Relaxed structures from a DFT study of a vacancy of O in BeO (P63mc)

They can include metastable forms, forms that only their symmetry keeps from distorting, and reference structures, such as a clean host or a free molecule. Many lattices were held, and may come from another functional. Learned potentials proposed many of the starting structures, and made any amorphous part.

A supercell with the defect (112 Be and 111 O atoms, charge -2), relaxed in r2SCAN:
223
Lattice="-1.3454 -11.6513 4.3706 -9.4176 -6.9908 -4.3706 9.4176 2.3303 -8.7411" pbc="T T T"
Be 1.344 -3.834 -11.561
O -0.007 -7.78 -11.452
O -1.338 -5.439 -11.452
O 1.344 -5.531 -11.387
O 2.725 -3.081 -11.279
Be 0.006 -6.21 -10.887
O -1.322 -13.229 -9.297
O 0 -10.884 -9.276
O -1.347 -8.555 -9.27
O 1.344 -8.551 -9.268
O -2.691 -6.222 -9.273
O 5.386 -1.554 -9.27
O -0.014 -6.229 -9.24
O 2.704 -6.228 -9.24
O 4.063 -3.899 -9.227
Be -1.018 -14.958 -9.102
O 1.345 -3.898 -9.07
Be -4.034 -5.439 -8.751
Be 0.025 -3.125 -8.758
Be 2.665 -3.125 -8.758
Be -0.001 -12.48 -8.734
Be -1.341 -10.115 -8.739
Be 1.34 -10.113 -8.74
Be -2.69 -7.772 -8.74
Be -0.002 -7.771 -8.73
Be 2.691 -7.77 -8.73
Be -1.346 -5.438 -8.72
Be 1.346 -5.411 -8.724
Be 4.038 -5.438 -8.72
Be 5.381 -3.112 -8.728
Be 4.035 -0.778 -8.736
Be 6.732 -0.771 -8.741
Be 8.114 1.577 -8.735
O -2.691 -12.423 -7.081
O -0.001 -12.427 -7.079
O 2.69 -12.424 -7.082
O -4.037 -10.096 -7.087
O -1.347 -10.101 -7.087
O 1.345 -10.102 -7.088
O 4.039 -10.102 -7.091
O -5.383 -7.771 -7.112
O -2.695 -7.77 -7.089
O -0.003 -7.779 -7.078
O 2.695 -7.781 -7.078
O 5.377 -7.772 -7.102
O -4.034 -5.44 -7.102
O -1.352 -5.445 -7.066
O 4.043 -5.446 -7.067
O 6.729 -5.435 -7.098
O 5.395 -3.108 -7.075
O 8.074 -3.111 -7.091
O 4.05 -0.774 -7.088
O 6.732 -0.777 -7.089
O 1.346 -5.47 -7.039
O -0.025 -3.099 -7.048
O 2.714 -3.099 -7.048
O -1.381 -14.732 -6.908
Be -4.019 -13.214 -6.556
Be -5.386 -10.868 -6.557
Be -2.692 -10.884 -6.557
Be -0.001 -10.893 -6.557
Be 2.692 -10.886 -6.558
Be -1.351 -8.55 -6.556
Be 1.348 -8.552 -6.555
Be -4.049 -8.54 -6.557
Be 4.048 -8.549 -6.554
Be -5.404 -6.213 -6.594
Be 5.395 -6.221 -6.553
Be 1.345 -3.883 -6.585
Be 2.697 -1.558 -6.557
Be 5.389 -1.556 -6.553
Be 8.075 -1.559 -6.553
Be 6.744 0.783 -6.557
Be -2.65 -15.524 -6.523
Be -1.335 -13.237 -6.524
Be 1.333 -13.236 -6.524
Be -2.703 -6.213 -6.55
Be -0.001 -6.219 -6.543
Be 2.693 -6.221 -6.542
Be -1.351 -3.881 -6.547
Be 4.039 -3.883 -6.546
Be 6.734 -3.896 -6.548
O 6.797 -8.561 -4.955
O -5.454 -6.229 -4.955
O -2.719 -15.551 -4.856
O -5.388 -15.535 -4.91
O -6.728 -13.199 -4.91
O -4.041 -13.206 -4.9
O -1.348 -13.176 -4.857
O 1.347 -13.175 -4.858
O -5.391 -10.867 -4.906
O -2.702 -10.867 -4.904
O 0 -10.863 -4.903
O 2.703 -10.867 -4.905
O 5.399 -10.871 -4.906
O -6.752 -8.524 -4.904
O -4.056 -8.537 -4.908
O -1.355 -8.539 -4.907
O 1.353 -8.54 -4.906
O 4.068 -8.544 -4.906
O -2.724 -6.213 -4.902
O -0.012 -6.214 -4.893
O 2.701 -6.218 -4.891
O 5.402 -6.226 -4.903
O -1.36 -3.887 -4.892
O 1.344 -3.883 -4.897
O 4.045 -3.891 -4.89
O 6.736 -3.902 -4.899
O 5.387 -1.563 -4.904
O 2.694 -1.549 -4.909
Be -6.731 -14.758 -4.377
Be -4.037 -14.765 -4.359
Be -5.383 -12.425 -4.372
Be -2.689 -12.43 -4.365
Be 0 -12.429 -4.356
Be -6.739 -10.075 -4.363
Be -4.049 -10.087 -4.375
Be -1.351 -10.096 -4.381
Be 1.351 -10.098 -4.381
Be 4.057 -10.094 -4.377
Be -2.714 -7.762 -4.376
Be -0.002 -7.765 -4.379
Be 2.715 -7.769 -4.374
Be 5.462 -7.778 -4.371
Be -5.426 -7.742 -4.365
Be 6.77 -5.487 -4.359
Be -4.119 -5.447 -4.369
Be -1.369 -5.437 -4.368
Be 1.346 -5.432 -4.374
Be 4.056 -5.447 -4.365
Be -2.712 -3.119 -4.367
Be -0.002 -3.103 -4.372
Be 2.689 -3.104 -4.372
Be 5.392 -3.12 -4.367
Be 4.037 -0.779 -4.383
Be -8.073 -7.693 -4.278
O 1.344 -0.756 -2.762
O -6.733 -14.755 -2.73
O -4.054 -14.76 -2.707
O -8.075 -12.43 -2.721
O -5.388 -12.431 -2.72
O -2.707 -12.426 -2.718
O -0.001 -12.425 -2.709
O -6.724 -10.11 -2.712
O -4.047 -10.094 -2.728
O -1.353 -10.094 -2.736
O 1.353 -10.094 -2.736
O 4.049 -10.095 -2.729
O -5.39 -7.768 -2.711
O -2.701 -7.763 -2.73
O -0.001 -7.761 -2.738
O 2.701 -7.764 -2.73
O 5.389 -7.772 -2.72
O -4.044 -5.442 -2.719
O -1.351 -5.434 -2.719
O 1.347 -5.432 -2.72
O 4.041 -5.436 -2.715
O -2.697 -3.11 -2.717
O 0 -3.097 -2.717
O 2.687 -3.097 -2.717
Be -8.095 -15.562 -2.195
Be -5.4 -15.54 -2.184
Be -9.418 -13.218 -2.184
Be -6.735 -13.216 -2.182
Be -4.046 -13.21 -2.183
Be -1.353 -13.209 -2.187
Be -8.074 -10.873 -2.18
Be -5.389 -10.878 -2.186
Be -2.706 -10.876 -2.205
Be 0 -10.875 -2.209
Be 2.707 -10.876 -2.206
Be -4.053 -8.536 -2.188
Be -1.353 -8.534 -2.21
Be 1.35 -8.535 -2.211
Be 4.053 -8.541 -2.194
Be -5.424 -6.202 -2.152
Be -2.707 -6.208 -2.19
Be -0.002 -6.206 -2.193
Be 2.696 -6.21 -2.19
Be -4.053 -3.893 -2.185
Be -1.346 -3.875 -2.185
Be 1.344 -3.871 -2.185
Be 0.022 -1.518 -2.184
Be 2.666 -1.517 -2.185
Be -6.734 -8.54 -2.146
O -8.097 -15.558 -0.556
O -2.71 -10.883 -0.573
O -0.001 -10.866 -0.582
O 2.707 -10.881 -0.574
O -1.347 -8.525 -0.579
O 1.345 -8.524 -0.58
O -5.405 -15.547 -0.534
O -6.737 -13.221 -0.533
O -4.047 -13.215 -0.535
O -1.352 -13.201 -0.539
O -5.386 -10.886 -0.534
O -4.032 -8.549 -0.535
O -2.686 -6.209 -0.536
O 0.001 -6.204 -0.545
O -1.339 -3.875 -0.534
O 1.344 -3.878 -0.532
O 0.023 -1.533 -0.533
Be -8.401 -17.287 -0.361
Be -1.362 -10.088 -0.075
Be 1.36 -10.087 -0.075
Be -6.771 -14.807 0.01
Be -5.392 -12.442 0.001
Be -2.696 -12.433 -0.012
Be -0.001 -12.416 -0.016
Be -4.039 -10.102 -0.008
Be -2.689 -7.766 -0.005
Be -0.001 -7.764 -0.022
Be -1.344 -5.432 -0.001
Be 1.345 -5.431 0
Be 0.009 -3.084 0.009
O -1.401 -10.07 1.51
O 1.398 -10.069 1.51
O -2.693 -12.434 1.63
O -0.001 -7.763 1.617
Be -2.671 -10.875 2.147
Be -0.001 -10.769 2.109
Be -4.028 -13.205 2.185
Be -1.327 -8.571 2.175
